Computed properties of BaV2As2O11 (R-3m)

This crystal was derived from BaTa2As2O11 (R-3m; itself a constructed crystal) by replacing Ta by V.

We optimised the atoms and lattice with plane-wave HSE06 in our DFT code, keeping the symmetry. For comparison we relaxed it with r2SCAN (our DFT code) and the machine-learned potential MACE-MPA-0.

Computing times, on virtual CPUs of a shared AMD EPYC server
Method | k-points | One run
HSE06 (our DFT code) | 4×4×4 | 70 s on 2 CPUs
r2SCAN (our DFT code) | 6×6×6 | 82 s on 1 CPU
r2SCAN+D3(BJ) (our DFT code) | 6×6×6 | 64 s on 1 CPU
MS0 (VASP) | 6×6×6 | not given
DD-PBE0 (our DFT code) | 3×3×3 | 89 s on 1 CPU
MACE-MPA-0 | n/a | under 1 s on 1 CPU
One run is the wall time to compute the 16-atom cell from scratch, at fixed geometry with those k-points, plus any analysis of its bands, orbitals and charges, which differs between methods. One run of DD-PBE0 (our DFT code) leaves out the run for its permittivity. Semilocal runs correct the energies, forces and stresses of HSE06 (our DFT code) for a coarse k-mesh, and a single run's time leaves them out.

A machine-learned potential finds that this structure, once disturbed, distorts and gains at least 27 meV per atom.

The crystal is trigonal (R-3m). Its primitive cell in fractional coordinates:
a, b, c = 5.265, 5.265, 9.888 Å; α, β, γ = 105.44°, 90°, 60°
O 0.3458 0.3084 0.9626
O 0.6542 0.6916 0.0374
O 0 0.5 0.5
O 0 0 0.5
O 0.5 0.5 0.5
O 0.772 0.9794 0.7308
O 0.228 0.0206 0.2692
O 0.2486 0.9794 0.7308
O 0.7514 0.0206 0.2692
O 0.2486 0.5028 0.7308
O 0.7514 0.4972 0.2692
As 0.4042 0.1916 0.7874
As 0.5958 0.8084 0.2126
Ba 0 0 0
V 0.1343 0.7314 0.5971
V 0.8657 0.2686 0.4029

Property | HSE06 | r2SCAN | MACE-MPA-0
Band gap (eV) | 1.72 | 0.74 | n/a
Formation energy (eV/atom) | −1.939 | −2.068 | n/a
Volume per atom (Å³) | 14.12 | 14.14 | 15.10
Bulk modulus (GPa) | n/a | n/a | 68
Harmonic-mean electron mass (m_e) | n/a | 0.785 | n/a

In HSE06 the gap is direct.

At 0 K, HSE06 finds it unstable, with imaginary vibration at the zone centre (down to 609i cm⁻¹).